Relaxed surfaces of Li2HfBr6 (P-31m)

Miller indices refer to the conventional cell with roughly a = 6.8 Å, c = 6.7 Å. A slab's termination, or an adsorbate's site, needn't be the most stable one. Unless it was free, the lattice is the bulk crystal's, which may come from another functional.

A (0001) slab (12 Br, 2 Hf and 4 Li atoms), relaxed in r2SCAN+rVV10:
18
Lattice="6.6436 0 0 -3.3218 5.7535 0 0 0 24.2778" pbc="T T F"
Br 4.511 0 7.496
Br 1.066 1.847 7.496
Br -2.256 3.907 7.496
Hf 0 0 9.008
Li 3.322 1.918 9.001
Li 0 3.836 9.001
Br 2.138 0 10.513
Br -1.069 1.851 10.513
Br 2.253 3.902 10.513
Br 4.506 0 13.765
Br 1.069 1.851 13.765
Br -2.253 3.902 13.765
Hf 0 0 15.269
Li 3.322 1.918 15.277
Li 0 3.836 15.277
Br 2.132 0 16.782
Br -1.066 1.847 16.782
Br 2.256 3.907 16.782

A (10-12) slab (24 Br, 4 Hf and 8 Li atoms), relaxed in r2SCAN+rVV10:
36
Lattice="6.6436 0 0 0 13.0929 0 0 0 27.6672" pbc="T T F"
Br 1.242 1.038 7.595
Br 4.608 12.336 8.305
Li 3.364 1.348 9.007
Br 1.119 10.804 9.252
Hf 0.038 0.088 9.679
Br 5.483 2.343 10.078
Br 4.409 8.913 10.215
Li 3.358 11.361 10.611
Br 2.125 0.723 11.135
Br 1.202 7.305 11.106
Li 0.023 9.748 11.48
Br 5.585 12.187 11.867
Br 4.393 5.669 12.005
Hf 3.337 8.026 12.433
Br 2.275 10.372 12.87
Br 1.054 3.886 13.023
Li 0.003 6.352 13.359
Br 5.474 8.754 13.746
Br 4.491 2.262 13.921
Li 3.319 4.664 14.308
Br 2.268 7.13 14.644
Br 1.047 0.644 14.798
Hf 6.628 2.99 15.234
Br 5.572 5.347 15.662
Br 4.381 11.922 15.8
Li 3.299 1.268 16.187
Br 1.197 10.293 16.532
Br 2.12 3.711 16.561
Li 6.608 12.748 17.056
Br 5.556 2.103 17.452
Br 4.483 8.673 17.589
Hf 3.283 10.928 17.988
Br 2.203 0.212 18.416
Li 6.601 9.668 18.66
Br 5.357 11.773 19.362
Br 2.08 9.978 20.073

A (10-11) slab (18 Br, 3 Hf and 6 Li atoms), relaxed in r2SCAN+rVV10:
27
Lattice="6.6436 0 0 3.3218 8.4921 0 0 0 28.2442" pbc="T T F"
Br 1.226 0.233 7.534
Li 3.348 0.998 8.764
Br 7.913 7.271 8.801
Br 5.467 2.294 9.44
Hf 0.021 0.034 9.818
Br 4.421 6.14 10.204
Br 2.11 1.117 10.976
Li 6.655 7.135 11.307
Br 7.71 4.712 11.736
Br 8.893 8.325 12.211
Li 3.332 5.897 12.674
Br 4.506 3.482 13.114
Br 5.582 6.956 13.766
Hf 6.644 4.594 14.122
Br 1.061 2.232 14.478
Br 8.781 5.706 15.13
Li 3.312 3.291 15.571
Br 4.394 0.863 16.034
Br 5.577 4.476 16.508
Li 6.632 2.052 16.937
Br 4.534 8.071 17.268
Br 2.223 3.048 18.04
Hf 3.301 0.662 18.426
Br 7.82 6.894 18.804
Br 5.375 1.917 19.443
Li 3.296 8.19 19.48
Br 2.096 0.462 20.71

A (0001) slab (18 Br, 3 Hf and 6 Li atoms), relaxed in r2SCAN+rVV10 with the first 9 atoms held:
27
Lattice="6.6436 0 0 -3.3218 5.7535 0 0 0 30.5238" pbc="T T F"
Br 4.503 0 13.746
Br 1.07 1.854 13.746
Br -2.252 3.9 13.746
Hf 0 0 15.262
Li 3.322 1.918 15.262
Li 0 3.836 15.262
Br 2.14 0 16.778
Br -1.07 1.854 16.778
Br 2.252 3.9 16.778
Br 4.511 0 7.496
Br 1.066 1.847 7.496
Br -2.256 3.907 7.496
Hf 0 0 9.008
Li 3.322 1.918 9.001
Li 0 3.836 9.001
Br 2.138 0 10.513
Br -1.069 1.851 10.513
Br 2.253 3.902 10.513
Br 4.506 0 20.011
Br 1.069 1.851 20.011
Br -2.253 3.902 20.011
Hf 0 0 21.515
Li 3.322 1.918 21.523
Li 0 3.836 21.523
Br 2.132 0 23.028
Br -1.066 1.847 23.028
Br 2.256 3.907 23.028
